Relaxed surfaces of ZnGeP2 (I-42d)

Miller indices refer to the conventional cell with roughly a = 5.4 Å, c = 10.7 Å. A slab's termination, or an adsorbate's site, needn't be the most stable one. Unless it was free, the lattice is the bulk crystal's, which may come from another functional.

A (116) slab (14 Ge, 28 P and 14 Zn atoms), relaxed in r2SCAN+rVV10 with the first 24 atoms held:
56
Lattice="7.6789 0 0 0 12.6993 0 0 0 24.0518" pbc="T T F"
Ge 1.92 1.637 10.204
Zn 5.759 1.637 10.204
Ge 0 7.987 10.204
Zn 3.839 7.987 10.204
P 1.934 3.928 10.614
P 5.745 3.955 10.602
P 3.854 10.304 10.602
P 7.664 10.278 10.614
Zn 0 4.505 11.821
Ge 3.839 4.505 11.821
Zn 1.92 10.854 11.821
Ge 5.759 10.854 11.821
P 5.774 0.446 12.231
P 1.905 0.472 12.219
P 0.014 6.822 12.219
P 3.825 6.796 12.231
Ge 0 1.022 13.438
Zn 3.839 1.022 13.438
Ge 1.92 7.372 13.438
Zn 5.759 7.372 13.438
P 3.854 3.34 13.836
P 7.664 3.313 13.848
P 1.934 9.663 13.848
P 5.745 9.689 13.836
P 3.912 4.828 7.087
P 5.687 11.178 7.087
P 7.627 4.658 7.234
P 1.971 11.007 7.234
Ge 0.832 2.612 7.321
Ge 1.088 8.961 7.321
Zn 3.392 2.667 7.454
Zn 6.207 9.016 7.454
Ge 5.707 5.029 8.491
Zn 2.006 5.145 8.468
Ge 3.892 11.378 8.491
Zn 7.593 11.495 8.468
P 3.834 0.999 9.017
P 0.013 1.132 8.978
P 5.765 7.349 9.017
P 1.907 7.482 8.978
Ge 5.71 3.73 15.102
Zn 1.934 3.876 15.097
Ge 3.889 10.08 15.102
Zn 7.665 10.225 15.097
P 5.625 6.03 15.447
P 3.973 12.379 15.447
P 1.796 6.269 15.558
P 0.124 12.619 15.558
Ge 2.185 0.775 16.243
Ge 7.413 7.125 16.243
Zn 5.795 0.793 16.363
Zn 3.804 7.143 16.363
P 2.783 2.762 17.123
P 6.816 9.112 17.123
P 5.018 2.795 17.19
P 4.581 9.144 17.19

A (211) slab (20 Ge, 40 P and 20 Zn atoms), relaxed in r2SCAN+rVV10 with the first 30 atoms held:
80
Lattice="10.1148 0 0 0.174 13.166 0 0 0 25.7801" pbc="T T F"
Zn 5.83 4.402 10.836
Zn 5.917 10.985 10.836
P 6.509 0.023 11.123
P 6.596 6.606 11.123
Ge 2.23 5.502 11.428
Ge 2.317 12.085 11.428
P 2.888 1.106 11.706
P 2.975 7.689 11.706
Ge 8.657 0.019 12.02
Ge 8.744 6.602 12.02
P 9.391 2.207 12.325
P 9.478 8.79 12.325
Zn 5.057 1.12 12.612
Zn 5.144 7.703 12.612
P 5.813 3.324 12.926
P 5.9 9.907 12.926
Zn 1.457 2.22 13.204
Zn 1.544 8.803 13.204
P 2.224 4.424 13.491
P 2.311 11.007 13.491
Ge 7.972 3.32 13.796
Ge 8.059 9.903 13.796
P 8.717 5.508 14.074
P 8.804 12.091 14.074
Ge 4.372 4.421 14.388
Ge 4.459 11.004 14.388
P 5.019 0.025 14.693
P 5.106 6.609 14.693
Zn 0.772 5.521 14.98
Zn 0.859 12.104 14.98
P 0.5 10.43 7.143
Ge 8.035 4.141 7.305
P 7.979 0.122 7.395
P 7.931 6.5 7.371
Ge 8.538 11.079 7.781
P 4.412 1.348 7.977
P 4.522 7.927 7.965
P 0.849 2.384 8.427
Zn 3.852 12.458 8.41
Zn 3.92 5.852 8.504
Zn 9.865 6.783 8.626
Zn 9.963 0.354 8.679
P 0.777 8.85 8.663
Ge 6.539 1.063 9.012
Ge 6.679 7.621 8.987
P 7.225 3.283 9.317
P 7.363 9.858 9.34
Ge 2.801 2.106 9.56
Ge 2.956 8.719 9.567
P 3.625 4.27 10.038
P 3.711 10.888 9.995
Zn 9.51 3.172 10.136
Zn 9.527 9.859 10.317
P 10.179 5.46 10.542
P 0.162 12.095 10.55
P 1.451 7.768 15.199
P 1.548 1.117 15.338
Zn 7.311 13.128 15.574
Zn 7.294 6.603 15.67
P 7.963 2.165 15.812
P 8.123 8.835 15.921
Ge 3.53 7.663 16.152
Ge 3.738 1.086 16.3
P 4.354 9.841 16.437
P 4.434 3.381 16.497
Ge 0.225 8.973 16.781
Ge 10.023 1.821 16.883
Zn 6.744 3.753 16.988
P 0.692 4.074 17.049
Zn 6.603 10.223 16.951
P 0.731 11.254 17.208
Zn 2.839 4.739 17.508
Zn 3.091 11.476 17.585
P 6.81 12.329 17.757
Ge 9.49 5.691 17.877
P 7.269 5.774 17.95
P 2.918 6.908 18.328
P 4.693 13.138 18.281
P 0.749 7.451 18.583
Ge 9.29 12.827 18.561

A (323) slab (16 Ge, 32 P and 16 Zn atoms), relaxed in r2SCAN+rVV10 with the first 24 atoms held:
64
Lattice="10.1148 0 0 -4.1982 11.2369 0 0 0 24.8544" pbc="T T F"
P 2.224 5.383 10.417
Zn 1.457 3.168 10.601
P -1.398 6.566 10.759
Ge 7.972 4.369 10.948
P 5.106 7.772 11.132
Ge 4.372 5.569 11.295
P 1.528 8.99 11.484
Zn 0.772 6.769 11.642
P -2.061 10.185 11.805
Zn -2.828 7.97 11.988
P 8.63 0.131 12.146
Ge 3.687 9.17 12.335
P 5.019 1.337 12.519
Ge 0.087 10.371 12.682
P 1.441 2.555 12.871
Zn 0.685 0.334 13.029
P 7.967 3.75 13.192
Zn 7.2 1.535 13.376
P 4.345 4.932 13.533
Ge 3.6 2.735 13.723
P 0.734 6.138 13.906
Ge 0 3.936 14.069
P 7.271 7.357 14.258
Zn 6.515 5.136 14.416
P 3.899 4.68 6.933
P 7.198 6.988 7.106
P 0.602 6.287 7.203
Ge 3.898 2.398 7.362
Zn 5.919 5.319 7.985
Zn -0.085 4.352 8.117
Zn 5.919 8.615 8.082
Ge 2.695 6.129 8.328
P -0.371 9.5 8.299
P -3.889 10.892 8.443
Ge -1.12 7.319 8.502
P 6.657 0.653 8.842
P 3.862 8.145 9.073
Zn 1.801 9.721 9.281
P 3.007 1.842 9.453
Ge -1.834 10.827 9.53
Ge 8.739 0.631 9.769
P -0.718 2.938 9.767
P 5.852 4.216 10.076
Zn 5.259 1.909 10.218
P 3.771 8.468 14.605
Zn 2.902 6.278 14.872
P 0.094 9.703 14.963
Ge -0.754 7.508 15.167
P -3.655 11.019 15.344
Zn 2.36 10.099 15.402
Ge 5.939 8.767 15.486
Zn 2.768 0.026 15.724
P 7.224 1.022 15.709
P 3.645 2.138 15.982
P 0.037 3.374 16.341
Zn 2.32 3.89 16.744
P 6.46 4.243 16.677
Ge 9.323 1.126 16.802
Zn -1.508 4.961 17.041
Ge 5.687 2.061 17.19
Ge 5.137 5.945 17.243
P 2.91 6.05 17.291
P -1.433 7.249 17.448
P 6.502 7.818 17.604

A (321) slab (14 Ge, 28 P and 14 Zn atoms), relaxed in r2SCAN+rVV10 with the first 22 atoms held:
56
Lattice="6.5836 0 0 1.9718 16.0603 0 0 0 24.9491" pbc="T T F"
P 4.253 9.828 10.523
Ge 1.053 2.57 10.698
P 5.439 3.319 10.868
Zn 4.211 12.114 11.071
P 1.997 12.886 11.246
Zn 5.397 5.598 11.444
P 3.183 6.363 11.647
Ge 1.972 15.142 11.817
P 6.358 15.885 12.014
Ge 3.158 8.627 12.189
P 7.544 9.376 12.359
Zn 4.345 2.111 12.562
P 2.13 2.883 12.737
Zn 7.503 11.655 12.935
P 5.289 12.42 13.138
Ge 2.105 5.139 13.308
P 6.492 5.881 13.505
Ge 5.264 14.684 13.681
P 3.066 15.433 13.85
Zn 6.45 8.168 14.053
P 4.236 8.94 14.229
Zn 1.053 1.652 14.426
P 5.108 4.327 7.014
Zn 0.637 3.959 7.611
P 2.974 7.287 7.562
P 4.12 0.761 7.9
Ge 4.91 6.381 8.086
P 7.358 10.308 8.551
Zn 6.1 0.304 8.711
Ge 4.387 2.871 8.782
Zn 2.854 9.252 8.786
P 2.251 3.785 9.124
P 5.152 13.282 9.119
Zn 2.159 6.141 9.54
Ge 7.088 12.36 9.573
P 6.47 6.832 9.706
Zn 5.428 15.493 9.848
P 1.203 0.272 10.181
Ge 6.448 9.102 10.31
P 5.424 2.416 14.662
Ge 4.191 11.172 14.882
P 1.938 11.864 15.07
Ge 5.381 4.682 15.206
Zn 8.241 14.139 15.18
P 3.208 5.471 15.356
P 6.138 14.964 15.829
Ge 3.891 1.198 15.865
Zn 3.294 7.738 15.971
P 1.152 8.554 16.013
Zn 1.767 4.125 16.602
P 1.943 1.816 16.706
Ge 7.646 10.692 17.044
Ge 6.179 7.395 17.092
P 5.175 10.85 17.05
P 6.279 5.071 17.314
P 4.528 8.819 17.745

A (312) slab (14 Ge, 28 P and 14 Zn atoms), relaxed in r2SCAN+rVV10 with the first 24 atoms held:
56
Lattice="6.5836 0 0 -2.3727 14.6495 0 0 0 24.1763" pbc="T T F"
Zn 4.345 0.644 10.24
Zn 5.397 4.306 10.24
Ge -0.134 7.968 10.24
Ge 0.919 11.631 10.24
P 2.13 1.325 10.642
P -1.278 12.292 10.63
P 3.183 4.972 10.667
P 4.253 8.615 10.655
Ge 2.105 3.3 11.875
Ge 3.158 6.962 11.875
Zn 4.211 10.624 11.875
Zn -1.32 14.287 11.875
P 5.422 0.304 12.302
P -0.092 3.946 12.289
P 0.961 7.624 12.265
P 1.997 11.306 12.277
Ge 5.397 2.293 13.509
Zn -0.134 5.956 13.509
Zn 0.919 9.618 13.509
Ge 1.972 13.281 13.509
P 3.2 2.955 13.9
P 4.236 6.637 13.912
P -1.295 10.285 13.937
P -0.225 13.927 13.924
P 4.027 10.819 7.015
P 3.046 7.075 7.075
P 2.048 3.309 7.193
Ge 4.344 3.318 7.245
P -1.55 14.424 7.204
Ge 4.744 5.791 7.534
Zn 0.536 13.777 7.597
Zn -0.588 10.114 7.654
Zn 3.37 8.975 8.448
Zn 2.14 5.312 8.504
Ge 4.295 12.569 8.503
Ge 1.099 1.701 8.568
P 5.453 2.309 9.007
P -0.073 6.001 8.989
P 1.084 9.595 9.051
P 2.117 13.251 9.072
Zn 3.298 4.93 15.166
Ge 4.174 8.578 15.192
Ge -1.208 12.284 15.203
Zn 2.113 1.208 15.302
P 1.13 5.666 15.494
P 3.167 12.978 15.505
P -0.211 2.051 15.648
P 1.931 9.211 15.617
Ge -0.48 4.312 16.243
Zn 1.715 11.375 16.391
Zn 4.893 0.398 16.459
Ge 1.029 7.454 17.051
P 5.164 7.626 17.17
P 2.8 0.118 17.319
P 4.465 5.506 17.258
P -0.075 12.612 17.25

A (305) slab (32 Ge, 64 P and 32 Zn atoms), relaxed in r2SCAN+rVV10 with the first 46 atoms held:
128
Lattice="10.8595 0 0 -2.7149 21.0163 0 0 0 24.9939" pbc="T T F"
Ge 0 11.961 10.597
Ge 5.43 11.961 10.597
P 4.072 10.076 10.754
P 9.502 10.076 10.754
Zn 0 8.166 10.942
Zn 5.43 8.166 10.942
P 4.052 6.268 11.115
P 9.482 6.268 11.115
Zn 0 4.371 11.288
Zn 5.43 4.371 11.288
P 4.072 2.46 11.476
P 9.502 2.46 11.476
Ge 0 0.576 11.633
Ge 5.43 0.576 11.633
P 1.378 19.695 11.806
P 6.808 19.695 11.806
Ge 2.715 17.797 11.979
Ge 8.145 17.797 11.979
P 1.357 15.913 12.136
P 6.787 15.913 12.136
Zn 2.715 14.002 12.324
Zn 8.145 14.002 12.324
P 1.337 12.105 12.497
P 6.767 12.105 12.497
Zn 2.715 10.207 12.67
Zn 8.145 10.207 12.67
P 1.357 8.297 12.858
P 6.787 8.297 12.858
Ge 2.715 6.412 13.015
Ge 8.145 6.412 13.015
P 1.378 4.515 13.188
P 6.808 4.515 13.188
Ge 2.715 2.617 13.361
Ge 8.145 2.617 13.361
P 1.357 0.733 13.518
P 6.787 0.733 13.518
Zn 0 19.839 13.706
Zn 5.43 19.839 13.706
P -1.378 17.941 13.879
P 4.052 17.941 13.879
Zn 0 16.044 14.051
Zn 5.43 16.044 14.051
P -1.357 14.133 14.24
P 4.072 14.133 14.24
Ge 0 12.249 14.397
Ge 5.43 12.249 14.397
P 9.43 6.108 7.229
P 3.916 5.995 7.264
P -0.587 10.485 7.301
P 4.037 2.227 7.466
P 9.439 2.277 7.466
Zn -0.241 8.146 7.634
P 1.203 19.491 7.696
P 6.617 19.539 7.69
Ge -0.321 4.222 7.95
Zn 4.901 8.066 7.865
Ge 5.12 4.178 7.971
P 1.042 15.629 8.095
P 6.517 15.681 8.147
Ge 10.444 0.338 8.246
Ge 5.034 0.292 8.25
P 1.164 11.429 8.505
Zn 2.286 17.55 8.524
P 6.651 11.83 8.563
Zn 7.698 17.627 8.556
Ge 3.016 9.718 8.681
Zn 2.267 13.782 8.724
Ge 8.34 10.257 8.816
Zn 7.764 13.866 8.85
P 6.938 8.27 8.956
P 1.478 8.024 9.143
Ge 2.68 6.114 9.247
Ge 8.136 6.293 9.18
P 1.402 4.195 9.401
P 6.862 4.324 9.386
Zn 2.727 2.279 9.526
Zn 8.138 2.357 9.533
P 1.342 0.411 9.73
P 6.783 0.447 9.737
Zn 0.051 19.508 9.828
Zn 5.472 19.527 9.833
Ge 5.431 15.731 10.146
P -1.354 17.64 10.07
P 4.061 17.644 10.065
Ge 0.047 15.743 10.159
P 4.02 13.805 10.347
P -1.329 13.862 10.38
P -1.327 10.343 14.614
P 4.018 10.406 14.647
Ge 0.048 8.46 14.836
Ge 5.43 8.486 14.849
P 4.058 6.577 14.928
P 9.51 6.555 14.923
Zn 0.048 4.673 15.168
Zn 5.476 4.709 15.162
P 9.5 2.738 15.257
P 4.059 2.79 15.262
Zn -0.004 0.832 15.465
Zn 5.444 0.916 15.47
P 6.863 19.881 15.606
P 1.402 20.017 15.592
Ge 2.68 18.096 15.749
Ge 8.139 17.917 15.815
P 1.476 16.186 15.851
P 6.938 15.939 16.039
Zn 7.764 10.35 16.143
Ge 8.338 13.959 16.177
Zn 2.267 10.42 16.271
Ge 3.011 14.49 16.309
Zn 7.703 6.596 16.433
P 6.65 12.383 16.431
Zn 2.282 6.65 16.473
P 1.157 12.784 16.491
Ge 2.304 2.889 16.748
Ge 7.752 2.873 16.745
P 6.518 8.535 16.846
P 1.04 8.575 16.9
Ge -0.32 20.009 17.045
Ge 5.124 20.014 17.026
Zn 4.896 16.128 17.127
P 1.197 4.712 17.305
P 6.63 4.682 17.297
Zn -0.241 16.076 17.361
P 1.299 0.943 17.527
P 6.756 0.943 17.532
P -0.589 13.738 17.692
P 3.917 18.2 17.731
P -1.428 18.118 17.765

A (323) slab (16 Ge, 32 P and 16 Zn atoms), relaxed in r2SCAN+rVV10 with the first 24 atoms held:
64
Lattice="10.1148 0 0 -4.1982 11.2369 0 0 0 24.8491" pbc="T T F"
P -2.768 9.833 10.407
Ge 6.602 7.636 10.596
P 3.736 11.039 10.78
Ge 3.002 8.836 10.943
P 4.356 1.021 11.132
Zn -0.598 10.036 11.29
P 0.767 2.215 11.453
Zn 0 0 11.636
P 7.26 3.398 11.794
Ge 6.515 1.2 11.983
P 3.649 4.604 12.167
Ge 2.915 2.401 12.33
P 0.071 5.822 12.519
Zn -0.685 3.601 12.677
P 6.596 7.017 12.84
Zn 5.83 4.802 13.024
P 2.975 8.199 13.181
Ge 2.23 6.002 13.37
P -0.636 9.405 13.554
Ge -1.37 7.203 13.717
P 5.9 10.624 13.906
Zn 5.144 8.403 14.064
P 6.509 0.582 14.227
Zn 1.544 9.603 14.411
P -1.185 9.439 6.828
P 5.355 10.514 6.93
P 5.984 0.385 7.408
Zn -1.711 7.51 7.808
P 2.224 1.556 7.906
Zn 4.762 8.757 8.076
Ge 0.699 9.868 8.095
Ge -2.785 10.65 8.141
P 8.825 2.736 8.182
P 5.241 3.822 8.435
Zn 8.134 0.484 8.454
Zn 4.43 1.649 8.79
P 1.563 5.006 9.102
Ge 0.807 2.849 9.194
Ge 7.259 3.827 9.464
P -2.133 6.119 9.502
Zn 3.778 5.001 9.765
P 4.408 7.349 9.8
P 0.863 8.634 10.055
Zn 0.115 6.381 10.216
P 2.977 1.747 14.601
Ge -2.052 10.828 14.754
P -0.86 3.062 15.013
Ge 8.644 0.839 15.059
P 5.776 4.31 15.337
Zn 5.178 2.066 15.445
Zn 1.384 3.216 15.361
P 2.371 5.311 15.613
P -1.541 6.498 15.966
Zn 0.682 6.627 16.311
P 5.151 7.801 16.418
Ge 7.818 4.268 16.554
Zn -2.7 8.343 16.766
P 1.48 8.739 16.77
Ge 4.397 5.449 16.905
Ge 3.624 9.338 17.008
P -1.988 10.545 17.11
Ge 0.315 10.61 17.222
P 7.972 0.342 17.415
P 5.892 1.094 17.656
